Relaxed structures from a DFT study of interstitial H at the basal ⟨a⟩ edge dislocation in Ru (P63/mmc)

They can include metastable forms and reference structures, such as a clean host or a free molecule. Learned potentials proposed many of the starting structures, and made any amorphous part.

The defect in the perfect supercell (HRu256), relaxed in PBEsol with the first 20 atoms held:
257
Lattice="21.528 0 0 10.764 16.9908 0 0 0 9.3219" pbc="T T T"
Ru 12.11 2.124 0.775
Ru 22.874 10.619 0.775
Ru 22.874 14.867 0.775
Ru 10.764 4.248 1.555
Ru 13.455 4.248 1.555
Ru 21.528 10.619 3.106
Ru 24.219 10.619 3.106
Ru 12.11 0 3.886
Ru 12.11 4.248 3.886
Ru 22.874 12.743 3.886
Ru 12.11 2.124 5.436
Ru 22.874 10.619 5.436
Ru 22.874 14.867 5.436
Ru 10.764 4.248 6.216
Ru 13.455 4.248 6.216
Ru 21.528 10.619 7.767
Ru 24.219 10.619 7.767
Ru 12.11 0 8.547
Ru 12.11 4.248 8.547
Ru 22.874 12.743 8.547
Ru 12.11 14.844 0.743
Ru 4.042 2.13 0.773
Ru 6.73 2.124 0.776
Ru 9.42 2.124 0.775
Ru 14.799 2.124 0.775
Ru 17.49 2.124 0.776
Ru 20.178 2.13 0.774
Ru 22.874 2.13 0.771
Ru 4.037 6.373 0.776
Ru 6.728 6.371 0.775
Ru 9.418 6.371 0.775
Ru 12.11 6.37 0.775
Ru 14.801 6.37 0.776
Ru 17.492 6.371 0.775
Ru 20.183 6.373 0.776
Ru 22.874 6.373 0.776
Ru 6.727 10.618 0.776
Ru 9.418 10.617 0.775
Ru 12.11 10.616 0.775
Ru 14.802 10.617 0.775
Ru 17.493 10.618 0.776
Ru 20.183 10.619 0.775
Ru 25.564 10.619 0.775
Ru 14.81 14.862 0.771
Ru 17.494 14.866 0.776
Ru 20.184 14.867 0.775
Ru 25.563 14.866 0.775
Ru 28.254 14.866 0.776
Ru 30.938 14.862 0.771
Ru 2.721 0.022 1.54
Ru 21.5 0.022 1.539
Ru 5.386 0 1.555
Ru 8.078 0 1.556
Ru 10.765 0 1.556
Ru 13.455 0 1.556
Ru 16.143 -0.001 1.556
Ru 18.836 0 1.555
Ru 2.693 4.25 1.556
Ru 5.384 4.249 1.556
Ru 8.074 4.247 1.555
Ru 16.146 4.247 1.556
Ru 18.837 4.248 1.556
Ru 21.528 4.249 1.556
Ru 5.383 8.495 1.556
Ru 8.074 8.494 1.556
Ru 10.765 8.493 1.556
Ru 13.456 8.493 1.556
Ru 16.147 8.493 1.556
Ru 18.838 8.495 1.556
Ru 21.529 8.496 1.556
Ru 24.22 8.496 1.556
Ru 8.072 12.739 1.556
Ru 10.761 12.735 1.554
Ru 13.461 12.736 1.553
Ru 16.15 12.74 1.556
Ru 18.84 12.743 1.556
Ru 21.529 12.743 1.556
Ru 24.22 12.743 1.556
Ru 26.91 12.742 1.556
H 12.113 15.929 2.331
Ru 2.696 2.13 3.109
Ru 5.385 2.126 3.106
Ru 8.075 2.124 3.106
Ru 10.765 2.124 3.106
Ru 13.455 2.124 3.105
Ru 16.145 2.123 3.106
Ru 18.835 2.125 3.106
Ru 21.524 2.13 3.109
Ru 5.382 6.373 3.106
Ru 8.073 6.371 3.106
Ru 10.764 6.37 3.106
Ru 13.455 6.369 3.106
Ru 16.146 6.371 3.106
Ru 18.837 6.372 3.106
Ru 21.528 6.373 3.106
Ru 24.219 6.373 3.106
Ru 8.072 10.617 3.106
Ru 10.763 10.616 3.107
Ru 13.457 10.616 3.107
Ru 16.148 10.617 3.106
Ru 18.838 10.618 3.106
Ru 26.91 10.619 3.106
Ru 10.736 14.843 3.122
Ru 13.485 14.842 3.123
Ru 16.149 14.866 3.107
Ru 18.841 14.867 3.106
Ru 21.529 14.867 3.106
Ru 24.219 14.867 3.106
Ru 26.907 14.866 3.106
Ru 29.599 14.865 3.107
Ru 1.347 0.021 3.919
Ru 4.047 0.004 3.891
Ru 6.731 0 3.885
Ru 9.421 0 3.886
Ru 14.8 -0.001 3.886
Ru 17.49 -0.001 3.886
Ru 20.175 0.003 3.891
Ru 4.038 4.248 3.887
Ru 6.729 4.248 3.886
Ru 9.419 4.247 3.886
Ru 14.801 4.247 3.886
Ru 17.492 4.247 3.886
Ru 20.182 4.249 3.887
Ru 22.874 4.25 3.887
Ru 6.728 8.495 3.887
Ru 9.419 8.493 3.886
Ru 12.11 8.493 3.886
Ru 14.802 8.493 3.886
Ru 17.493 8.494 3.887
Ru 20.183 8.496 3.886
Ru 22.874 8.496 3.886
Ru 25.565 8.495 3.886
Ru 9.415 12.735 3.889
Ru 12.111 12.735 3.891
Ru 14.807 12.735 3.889
Ru 17.495 12.742 3.886
Ru 20.185 12.743 3.886
Ru 25.564 12.743 3.887
Ru 28.255 12.742 3.886
Ru 4.039 2.126 5.437
Ru 6.729 2.124 5.436
Ru 9.419 2.124 5.436
Ru 14.8 2.124 5.436
Ru 17.49 2.124 5.436
Ru 20.181 2.125 5.437
Ru 22.874 2.13 5.441
Ru 4.037 6.373 5.436
Ru 6.728 6.371 5.437
Ru 9.418 6.371 5.436
Ru 12.11 6.371 5.437
Ru 14.801 6.37 5.436
Ru 17.492 6.371 5.437
Ru 20.182 6.373 5.436
Ru 22.874 6.374 5.437
Ru 6.727 10.619 5.437
Ru 9.418 10.616 5.437
Ru 12.11 10.617 5.438
Ru 14.802 10.616 5.437
Ru 17.493 10.618 5.437
Ru 20.183 10.619 5.436
Ru 25.564 10.619 5.436
Ru 9.416 14.865 5.435
Ru 12.11 14.862 5.445
Ru 14.804 14.866 5.435
Ru 17.494 14.866 5.436
Ru 20.184 14.867 5.436
Ru 25.564 14.867 5.437
Ru 28.254 14.866 5.436
Ru 0 -0.001 6.218
Ru 2.694 -0.001 6.218
Ru 5.386 -0.001 6.216
Ru 8.075 0 6.217
Ru 10.766 0 6.217
Ru 13.455 0 6.217
Ru 16.146 -0.001 6.216
Ru 18.836 -0.001 6.216
Ru 2.693 4.249 6.217
Ru 5.384 4.248 6.217
Ru 8.074 4.247 6.217
Ru 16.146 4.247 6.217
Ru 18.837 4.248 6.217
Ru 21.528 4.249 6.217
Ru 5.383 8.495 6.217
Ru 8.073 8.494 6.217
Ru 10.765 8.493 6.217
Ru 13.456 8.493 6.217
Ru 16.147 8.494 6.217
Ru 18.838 8.495 6.217
Ru 21.529 8.496 6.217
Ru 24.22 8.496 6.217
Ru 8.073 12.742 6.217
Ru 10.764 12.739 6.218
Ru 13.458 12.739 6.218
Ru 16.149 12.742 6.217
Ru 18.839 12.743 6.217
Ru 21.53 12.743 6.217
Ru 24.22 12.743 6.217
Ru 26.91 12.743 6.217
Ru 2.693 2.126 7.766
Ru 5.384 2.124 7.767
Ru 8.074 2.124 7.767
Ru 10.764 2.124 7.766
Ru 13.455 2.124 7.766
Ru 16.145 2.123 7.767
Ru 18.836 2.123 7.767
Ru 21.527 2.126 7.767
Ru 5.382 6.372 7.767
Ru 8.073 6.371 7.767
Ru 10.764 6.37 7.767
Ru 13.455 6.37 7.767
Ru 16.146 6.37 7.767
Ru 18.837 6.372 7.767
Ru 21.528 6.373 7.767
Ru 24.219 6.373 7.767
Ru 8.072 10.618 7.767
Ru 10.763 10.616 7.767
Ru 13.456 10.616 7.767
Ru 16.147 10.617 7.767
Ru 18.838 10.619 7.767
Ru 26.91 10.619 7.767
Ru 10.764 14.865 7.767
Ru 13.457 14.866 7.767
Ru 16.149 14.866 7.768
Ru 18.839 14.867 7.767
Ru 21.529 14.867 7.766
Ru 24.219 14.867 7.766
Ru 26.909 14.866 7.767
Ru 29.599 14.866 7.768
Ru 1.347 0.003 8.539
Ru 4.042 0 8.549
Ru 6.731 0 8.547
Ru 9.421 0 8.547
Ru 14.8 -0.001 8.547
Ru 17.49 0 8.548
Ru 20.181 -0.001 8.549
Ru 4.038 4.249 8.547
Ru 6.729 4.247 8.547
Ru 9.419 4.247 8.547
Ru 14.801 4.247 8.547
Ru 17.492 4.247 8.547
Ru 20.183 4.249 8.547
Ru 22.874 4.249 8.547
Ru 6.728 8.495 8.547
Ru 9.419 8.493 8.547
Ru 12.11 8.492 8.547
Ru 14.802 8.493 8.548
Ru 17.493 8.494 8.547
Ru 20.183 8.495 8.547
Ru 22.874 8.496 8.547
Ru 25.565 8.496 8.547
Ru 9.418 12.74 8.547
Ru 12.111 12.735 8.543
Ru 14.804 12.74 8.547
Ru 17.494 12.742 8.548
Ru 20.184 12.743 8.547
Ru 25.565 12.743 8.547
Ru 28.255 12.742 8.548
